Relaxed structures: Fm-3m RbH(100) on P42/mnm ZnSb2O6(100)

5 cells of RbH(100) on 2 of ZnSb2O6(100), with [031] along [001]; the film is strained by −0.9% and −1.3% in the plane and +0.4% along its normal. The learned potential PET-MAD placed the film on the substrate, for up to three pairs of terminations. DFT then relaxed up to 6 Å on each side of the interface, with the rest of the substrate held and the rest of the film rigid, and the same atoms of each slab alone.

The interface (35 H, 96 O, 35 Rb, 32 Sb and 16 Zn atoms), relaxed in r2SCAN+rVV10:
214
Lattice="0 9.299 0 -9.3351 0 0 0 0 53.76" pbc="T T F"
O -6.393 2.947 7.171
O -1.725 2.947 7.171
O -6.387 6.352 7.172
O -1.719 6.352 7.172
O -6.223 0 7.333
O -1.555 0 7.333
Zn -6.763 4.65 8.01
Zn -2.095 4.65 8.01
Sb -6.948 1.566 8.32
Sb -2.281 1.566 8.32
Sb -6.947 7.731 8.32
Sb -2.28 7.731 8.32
O -8.048 0 9.035
O -3.381 0 9.035
O -8.093 3.003 9.114
O -3.426 3.003 9.114
O -8.093 6.295 9.112
O -3.425 6.295 9.112
O -5.625 4.65 9.738
O -0.957 4.65 9.738
O -5.669 1.577 9.784
O -1.002 1.577 9.784
O -5.67 7.724 9.785
O -1.003 7.724 9.785
Sb -4.685 3.098 10.619
Sb -0.017 3.098 10.619
Sb -4.685 6.203 10.618
Sb -0.017 6.203 10.618
Zn -9.304 0.002 10.672
Zn -4.637 0.002 10.672
O -8.39 1.612 11.541
O -3.723 1.612 11.541
O -8.449 4.651 11.49
O -3.781 4.651 11.49
O -8.39 7.689 11.54
O -3.722 7.689 11.54
O -6.107 0.001 12.096
O -1.44 0.001 12.096
O -6.064 3.051 12.053
O -1.397 3.051 12.053
O -6.064 6.248 12.054
O -1.396 6.248 12.054
Sb -7.001 1.559 12.971
Sb -2.334 1.559 12.971
Zn -7.001 4.65 12.971
Zn -2.334 4.65 12.971
Sb -7.001 7.74 12.971
Sb -2.334 7.74 12.971
O -7.886 0 13.855
O -3.218 0 13.855
O -7.931 3.04 13.901
O -3.264 3.04 13.901
O -7.931 6.259 13.901
O -3.264 6.259 13.901
O -5.598 1.609 14.374
O -0.93 1.609 14.374
O -5.552 4.65 14.42
O -0.885 4.65 14.42
O -5.598 7.689 14.374
O -0.93 7.689 14.374
Zn -4.668 0 15.305
Zn 0 0 15.305
Sb -4.668 3.091 15.305
Sb 0 3.091 15.305
Sb -4.668 6.208 15.305
Sb 0 6.208 15.305
O -8.405 1.609 16.235
O -3.737 1.609 16.235
O -8.45 4.65 16.189
O -3.783 4.65 16.189
O -8.405 7.689 16.235
O -3.737 7.689 16.235
O -6.071 3.04 16.708
O -1.404 3.04 16.708
O -6.071 6.259 16.708
O -1.404 6.259 16.708
O -6.117 0 16.754
O -1.449 0 16.754
Sb -7.001 1.559 17.638
Sb -2.334 1.559 17.638
Zn -7.001 4.65 17.638
Zn -2.334 4.65 17.638
Sb -7.001 7.74 17.638
Sb -2.334 7.74 17.638
O -7.886 0 18.523
O -3.218 0 18.523
O -7.931 3.04 18.568
O -3.264 3.04 18.568
O -7.931 6.259 18.568
O -3.264 6.259 18.568
O -5.598 1.609 19.042
O -0.93 1.609 19.042
O -5.598 7.689 19.042
O -0.93 7.689 19.042
O -5.552 4.65 19.087
O -0.885 4.65 19.087
Zn -4.668 0 19.972
Zn 0 0 19.972
Sb -4.668 3.091 19.972
Sb 0 3.091 19.972
Sb -4.668 6.208 19.972
Sb 0 6.208 19.972
O -8.403 1.61 20.908
O -3.733 1.608 20.907
O -3.784 4.649 20.865
O -8.447 4.651 20.863
O -8.405 7.695 20.905
O -3.735 7.691 20.904
O -6.047 3.038 21.415
O -1.383 3.044 21.416
O -6.053 6.266 21.411
O -1.384 6.255 21.41
O -1.446 9.298 21.446
O -6.116 0.008 21.451
Sb -7.013 1.557 22.323
Sb -2.341 1.551 22.316
Zn -2.316 4.647 22.284
Zn -6.964 4.655 22.275
Sb -2.342 7.742 22.311
Sb -7.015 7.758 22.315
O -7.948 0.01 23.218
O -3.31 3.042 23.229
O -7.978 3.065 23.207
O -3.314 6.245 23.216
O -7.974 6.26 23.213
O -3.273 9.292 23.197
O -5.752 1.611 23.844
O -1.054 1.621 23.813
O -5.724 7.688 23.804
O -1.073 7.69 23.817
O -5.701 4.629 23.919
O -1.047 4.678 23.929
Sb -9.298 3.117 24.616
Sb -4.643 6.201 24.623
Sb -9.282 6.258 24.638
Sb -4.613 3.043 24.669
Zn -9.196 0.059 24.837
Zn -4.502 9.249 24.779
O -3.895 4.634 25.649
O -8.517 4.685 25.602
O -4.056 1.603 25.79
O -4.174 7.575 25.849
O -8.785 7.674 25.804
O -8.865 1.763 25.877
Rb -2.07 1.937 27.984
Rb -5.694 0.069 28.089
Rb -7.703 3.741 28.241
Rb -3.833 5.792 28.351
Rb -0.075 7.538 28.543
H -4.925 2.944 28.602
H -1.121 4.731 28.551
H -6.634 6.574 28.684
H -8.483 0.952 28.788
H -2.878 8.581 28.759
Rb -4.817 2.889 31.459
Rb -1.079 4.725 31.487
Rb -6.648 6.605 31.53
H -5.736 0.1 31.606
Rb -8.541 1.037 31.563
H -2.013 1.981 31.626
H -7.621 3.829 31.591
H -3.849 5.691 31.58
H -0.131 7.516 31.617
Rb -2.932 8.507 31.559
Rb -5.739 0.107 34.547
H -8.54 1.037 34.547
Rb -2.005 1.967 34.547
H -4.806 2.897 34.547
Rb -7.606 3.827 34.547
H -1.072 4.757 34.547
Rb -3.872 5.686 34.547
H -6.673 6.616 34.547
Rb -0.138 7.546 34.547
H -2.939 8.476 34.547
H -5.739 0.107 37.538
Rb -8.54 1.037 37.538
H -2.005 1.967 37.538
Rb -4.806 2.897 37.538
H -7.606 3.827 37.538
Rb -1.072 4.757 37.538
H -3.872 5.686 37.538
Rb -6.673 6.616 37.538
H -0.138 7.546 37.538
Rb -2.939 8.476 37.538
Rb -5.739 0.107 40.529
H -8.54 1.037 40.529
Rb -2.005 1.967 40.529
H -4.806 2.897 40.529
Rb -7.606 3.827 40.529
H -1.072 4.757 40.529
Rb -3.872 5.686 40.529
H -6.673 6.616 40.529
Rb -0.138 7.546 40.529
H -2.939 8.476 40.529
H -5.74 0.108 43.533
Rb -8.53 1.045 43.518
H -2.006 1.968 43.533
Rb -4.796 2.905 43.518
H -7.607 3.828 43.533
Rb -1.062 4.764 43.518
H -3.873 5.688 43.533
Rb -6.663 6.624 43.518
H -0.139 7.548 43.533
Rb -2.929 8.484 43.518
H -8.546 1.032 46.431
H -4.812 2.892 46.431
H -1.078 4.752 46.431
H -6.679 6.611 46.431
H -2.945 8.471 46.431
Rb -5.741 0.105 46.508
Rb -2.007 1.965 46.508
Rb -7.608 3.825 46.508
Rb -3.874 5.685 46.508
Rb -0.14 7.545 46.508

The strained slab of Fm-3m RbH(100) alone (35 H and 35 Rb atoms), relaxed in r2SCAN+rVV10:
70
Lattice="0 9.299 0 -9.3351 0 0 0 0 32" pbc="T T F"
Rb -5.737 0.114 7.032
Rb -1.995 1.972 7.021
Rb -7.595 3.837 7.046
H -8.539 1.042 7.125
H -4.806 2.903 7.124
H -1.071 4.761 7.127
Rb -3.866 5.695 7.055
H -6.673 6.619 7.141
Rb -0.136 7.548 7.08
H -2.943 8.48 7.134
H -5.737 0.116 10.023
Rb -8.532 1.048 10.043
H -1.998 1.97 10.01
Rb -4.788 2.9 10.035
H -7.595 3.83 10.026
Rb -1.06 4.753 10.045
H -3.863 5.694 10.028
Rb -6.657 6.627 10.047
H -0.135 7.555 10.037
Rb -2.936 8.495 10.049
Rb -5.723 0.113 13.018
H -8.524 1.043 13.018
Rb -1.989 1.973 13.018
H -4.79 2.903 13.018
Rb -7.59 3.833 13.018
H -1.056 4.763 13.018
Rb -3.856 5.692 13.018
H -6.657 6.622 13.018
Rb -0.122 7.552 13.018
H -2.923 8.482 13.018
H -5.723 0.113 16.009
Rb -8.524 1.043 16.009
H -1.989 1.973 16.009
Rb -4.79 2.903 16.009
H -7.59 3.833 16.009
Rb -1.056 4.763 16.009
H -3.856 5.692 16.009
Rb -6.657 6.622 16.009
H -0.122 7.552 16.009
Rb -2.923 8.482 16.009
Rb -5.723 0.113 19
H -8.524 1.043 19
Rb -1.989 1.973 19
H -4.79 2.903 19
Rb -7.59 3.833 19
H -1.056 4.763 19
Rb -3.856 5.692 19
H -6.657 6.622 19
Rb -0.122 7.552 19
H -2.923 8.482 19
H -5.724 0.114 22.004
Rb -8.514 1.051 21.989
H -1.99 1.974 22.004
Rb -4.78 2.911 21.989
H -7.591 3.834 22.004
Rb -1.046 4.77 21.989
H -3.857 5.694 22.004
Rb -6.647 6.63 21.989
H -0.123 7.554 22.004
Rb -2.913 8.49 21.989
H -8.53 1.038 24.902
H -4.796 2.898 24.902
H -1.062 4.758 24.902
H -6.663 6.617 24.902
H -2.929 8.477 24.902
Rb -5.725 0.112 24.979
Rb -1.991 1.971 24.979
Rb -7.592 3.831 24.979
Rb -3.858 5.691 24.979
Rb -0.124 7.551 24.979
